Relaxed structures: Fm-3m Ag(110) on P213 ZrOS(110)

4 cells of Ag(110) on 1 of ZrOS(110), with [1-10] along [001]; the film is strained by −1.1% and −1.1% in the plane and +1.2% along its normal. The learned potential PET-MAD placed the film on the substrate, for up to three pairs of terminations. DFT then relaxed up to 6 Å on each side of the interface, with the rest of the substrate held and the rest of the film rigid, and the same atoms of each slab alone.

The interface (Ag32O20S20Zr20), relaxed in r2SCAN+rVV10:
92
Lattice="5.708 0 0 0 8.0724 0 0 0 44.8" pbc="T T F"
S 5.125 6.307 6.678
S 0.274 2.587 7.171
O 2.346 5.165 7.449
Zr 4.727 0.52 7.697
O 3.213 1.991 7.99
Zr 3.85 4.045 8.009
Zr 1.07 5.971 8.721
O 0.639 8.054 8.719
Zr 1.822 1.511 9.424
O 5.167 4.804 9.386
S 3.314 7.425 9.476
S 2.386 4.021 10.119
S 5.21 2.026 10.726
O 2.308 1.268 11.44
Zr 4.704 4.633 11.433
S 0.479 6.715 11.435
Zr 3.876 0 12.009
O 3.394 6.054 12.2
O 0.54 4.036 12.691
Zr 1.022 2.018 12.882
O 5.168 0.764 13.455
S 3.327 3.367 13.455
Zr 1.832 5.482 13.455
S 2.381 0 14.123
S 5.235 6.054 14.804
Zr 4.686 0.572 15.473
S 0.473 2.687 15.473
O 2.314 5.291 15.473
Zr 3.876 4.036 16.045
O 3.394 2.018 16.236
O 0.54 0 16.727
Zr 1.022 6.054 16.919
Zr 1.832 1.446 17.491
O 5.168 4.8 17.491
S 3.327 7.404 17.491
S 2.381 4.036 18.16
S 5.235 2.018 18.84
O 2.314 1.254 19.509
Zr 4.686 4.609 19.509
S 0.473 6.723 19.509
Zr 3.876 0 20.081
O 3.394 6.054 20.273
O 0.54 4.036 20.763
Zr 1.018 2.02 20.951
O 5.153 0.771 21.523
S 3.329 3.362 21.533
Zr 1.837 5.474 21.518
S 2.358 0.011 22.217
S 5.218 6.081 22.809
Zr 4.649 0.559 23.547
S 0.482 2.658 23.538
O 2.296 5.292 23.522
Zr 3.912 4.098 24.171
O 3.488 2.035 24.401
O 0.38 0.003 24.936
Zr 0.958 6.027 24.915
Zr 1.822 1.413 25.434
O 5.136 4.905 25.487
S 3.197 7.404 25.64
S 2.185 3.957 26.154
Ag 3.449 0.443 27.979
Ag 0.599 0.488 28.055
Ag 0.58 4.527 28.099
Ag 3.517 4.544 28.163
Ag 2.037 2.439 29.424
Ag 4.878 2.445 29.435
Ag 2.015 6.542 29.496
Ag 4.896 6.552 29.482
Ag 3.456 0.466 30.931
Ag 0.596 4.471 30.928
Ag 0.586 0.472 30.979
Ag 3.451 4.495 30.957
Ag 2.021 2.485 32.387
Ag 4.869 2.483 32.409
Ag 2.014 6.513 32.412
Ag 4.875 6.512 32.421
Ag 0.589 0.464 33.878
Ag 3.443 0.464 33.878
Ag 0.589 4.5 33.878
Ag 3.443 4.5 33.878
Ag 2.021 2.481 35.323
Ag 4.875 2.481 35.323
Ag 2.021 6.517 35.323
Ag 4.875 6.517 35.323
Ag 0.591 0.463 36.825
Ag 3.445 0.463 36.825
Ag 0.591 4.5 36.825
Ag 3.445 4.5 36.825
Ag 2.016 2.481 38.179
Ag 4.87 2.481 38.179
Ag 2.016 6.517 38.179
Ag 4.87 6.517 38.179

The strained slab of Fm-3m Ag(110) alone (Ag32), relaxed in r2SCAN+rVV10:
32
Lattice="5.708 0 0 0 8.0724 0 0 0 24" pbc="T T F"
Ag 0.561 0.458 6.965
Ag 3.415 0.458 6.965
Ag 0.561 4.494 6.965
Ag 3.415 4.494 6.965
Ag 1.99 2.476 8.321
Ag 4.844 2.476 8.321
Ag 1.99 6.512 8.321
Ag 4.844 6.512 8.321
Ag 0.563 0.457 9.827
Ag 3.417 0.457 9.827
Ag 0.563 4.493 9.827
Ag 3.417 4.493 9.827
Ag 1.989 2.474 11.27
Ag 4.843 2.474 11.27
Ag 1.989 6.511 11.27
Ag 4.843 6.511 11.27
Ag 0.561 0.456 12.733
Ag 3.415 0.456 12.733
Ag 0.561 4.492 12.733
Ag 3.415 4.492 12.733
Ag 1.992 2.473 14.178
Ag 4.846 2.473 14.178
Ag 1.992 6.509 14.178
Ag 4.846 6.509 14.178
Ag 0.563 0.455 15.681
Ag 3.417 0.455 15.681
Ag 0.563 4.492 15.681
Ag 3.417 4.492 15.681
Ag 1.988 2.473 17.035
Ag 4.842 2.473 17.035
Ag 1.988 6.509 17.035
Ag 4.842 6.509 17.035
